Relaxed structures: ZnS0.6875Te0.3125/Hg0.0625Zn0.9375Se0.9375Te0.0625 on ZnSe(110)

Each layer is strained to the substrate's lattice, and an alloy is one quasirandom cell.

Bulk Hg0.0625Zn0.9375Se0.9375Te0.0625, strained in its (110) plane (Hg0.0625Zn0.9375Se0.9375Te0.0625), relaxed in r2SCAN+rVV10:
{"group": "Pm", "cell": {"a": 7.986, "b": 8.138, "c": 11.294, "beta": 90.0}, "sites": [["Hg", "1b", 0.9991, 0.5, 0.9968], ["Se", "1a", 0.2508, 0, 0.1271], ["Se", "1a", 0.2515, 0, 0.6227], ["Se", "1a", 0.7485, 0, 0.6226], ["Se", "1a", 0.7497, 0, 0.1261], ["Se", "1b", 0.2499, 0.5, 0.6258], ["Se", "1b", 0.2636, 0.5, 0.1352], ["Se", "1b", 0.7353, 0.5, 0.1352], ["Se", "2c", 0.0015, 0.2476, 0.3734], ["Se", "2c", 0.003, 0.232, 0.8687], ["Se", "2c", 0.497, 0.2482, 0.8784], ["Se", "2c", 0.4987, 0.2467, 0.3763], ["Te", "1b", 0.7507, 0.5, 0.6269], ["Zn", "1a", 0.0006, 0, 0.4985], ["Zn", "1a", 0.0024, 0, 0.0036], ["Zn", "1a", 0.4982, 0, 0.0014], ["Zn", "1a", 0.4995, 0, 0.4987], ["Zn", "1b", 0.0105, 0.5, 0.4915], ["Zn", "1b", 0.4899, 0.5, 0.4931], ["Zn", "1b", 0.4994, 0.5, 0.9991], ["Zn", "2c", 0.2523, 0.2463, 0.2502], ["Zn", "2c", 0.2535, 0.2475, 0.7456], ["Zn", "2c", 0.7464, 0.2364, 0.754], ["Zn", "2c", 0.7479, 0.2471, 0.2512]]}

A superlattice of the two layers (2 Hg, 22 S, 30 Se, 12 Te and 62 Zn atoms), relaxed in r2SCAN:
128
Lattice="7.9861 0 0 0 11.294 0 0 0 32.0257" pbc="T T T"
Zn 3.969 5.532 0.937
Te 5.979 9.874 0.936
Zn 0.132 0.048 1.034
S 1.977 4.247 0.983
S 5.965 4.244 0.975
Zn 7.964 5.54 1.005
S 1.987 9.881 0.991
Zn 3.845 0.061 1.104
S 0.003 1.593 2.799
S 3.948 6.919 2.808
Zn 1.991 8.288 2.767
S 3.955 1.563 2.94
Zn 1.977 2.883 2.905
Zn 5.966 2.87 2.891
S 0.013 6.918 2.916
Zn 5.964 8.14 2.854
Zn 7.965 0.178 4.613
Zn 3.969 5.515 4.67
S 1.993 4.249 4.82
S 5.982 4.255 4.823
Te 1.989 9.89 4.821
Te 5.963 9.88 4.798
Zn 3.972 0.28 4.921
Zn 0.022 5.589 4.882
Te 0.014 1.53 6.818
Zn 2.127 3.021 6.83
Zn 5.854 2.994 6.843
Te 3.98 6.96 6.827
Zn 6.187 8.319 6.839
S 3.969 1.568 6.894
S 0.055 6.917 6.877
Zn 1.852 8.469 6.995
Zn 3.865 0.128 8.822
S 6.008 4.246 8.842
S 2.012 4.252 8.834
Zn 0.02 5.563 8.83
Zn 0.154 0.013 8.934
Zn 4.016 5.478 8.94
S 2.013 9.884 8.869
Te 5.988 9.876 8.882
S 3.989 1.549 10.745
S 0.045 1.574 10.677
Zn 6.017 2.839 10.726
Zn 2.015 2.877 10.734
S 3.97 6.928 10.749
Zn 2.025 8.301 10.662
S 0.04 6.927 10.76
Zn 5.981 8.139 10.813
Zn 7.983 0.132 12.462
S 2.018 4.259 12.644
Zn 4.004 5.516 12.598
Zn 4.018 0.248 12.717
S 6 4.252 12.652
Zn 0.024 5.593 12.732
Te 2.018 9.877 12.721
Te 5.992 9.858 12.763
Te 7.981 1.589 14.578
Zn 2.196 2.931 14.563
S 4.033 1.496 14.716
Zn 5.832 3.018 14.669
S 7.976 6.964 14.73
Te 4.02 6.943 14.764
Zn 1.859 8.367 14.847
Zn 6.144 8.41 14.893
Zn 3.999 0.067 16.658
Zn 7.91 5.744 16.736
Hg 0.022 0.055 16.824
Te 1.995 4.2 16.819
Se 6.003 4.215 16.827
Se 2.124 9.772 16.825
Se 5.885 9.794 16.864
Zn 4.082 5.663 17.011
Se 4.016 1.351 18.799
Se 7.98 7.076 18.82
Zn 5.972 2.831 18.864
Zn 2.014 8.471 18.893
Zn 5.987 8.482 18.913
Se 7.97 1.457 19.043
Zn 2.023 2.752 18.958
Se 4.01 7.07 18.969
Zn 7.975 5.655 20.848
Se 5.976 4.244 20.876
Se 2.006 4.253 20.878
Zn 3.997 5.645 20.938
Se 2.005 9.871 20.909
Se 5.99 9.865 20.91
Zn 7.976 11.249 20.939
Zn 4.013 11.284 20.852
Se 7.966 1.484 22.816
Zn 2.024 2.784 22.818
Se 4.014 1.376 22.888
Zn 5.963 2.87 22.905
Se 4.005 7.039 22.928
Se 7.975 7.061 22.883
Zn 2.011 8.447 22.909
Zn 5.976 8.459 22.897
Zn 3.987 0.014 24.948
Se 5.881 9.785 24.932
Hg 0.013 0.052 25.012
Te 1.991 4.205 24.979
Se 5.993 4.222 24.966
Zn 4.073 5.714 24.974
Zn 7.905 5.738 24.953
Se 2.107 9.766 24.965
Se 4.014 1.369 27.011
Zn 5.952 2.879 27.029
Se 4.004 7.044 27.025
Se 7.966 7.081 27.003
Zn 2.011 8.455 27.023
Zn 5.966 8.482 26.975
Zn 2.026 2.769 27.132
Se 7.954 1.493 27.188
Zn 3.968 5.647 29.019
Zn 7.976 5.65 29.004
Se 1.984 9.883 29.034
Se 5.975 9.881 28.967
Zn 3.984 0.012 29.066
Se 1.988 4.245 29.062
Se 5.966 4.246 29.064
Zn 7.966 11.289 29.096
Zn 5.971 8.367 30.867
Se 0.015 7.016 31.042
Se 3.936 7.034 31.018
Se 3.95 1.441 31.075
Se 0.006 1.453 31.057
Zn 1.978 2.898 31.092
Zn 5.968 2.851 31.106
Zn 1.972 8.532 31.08
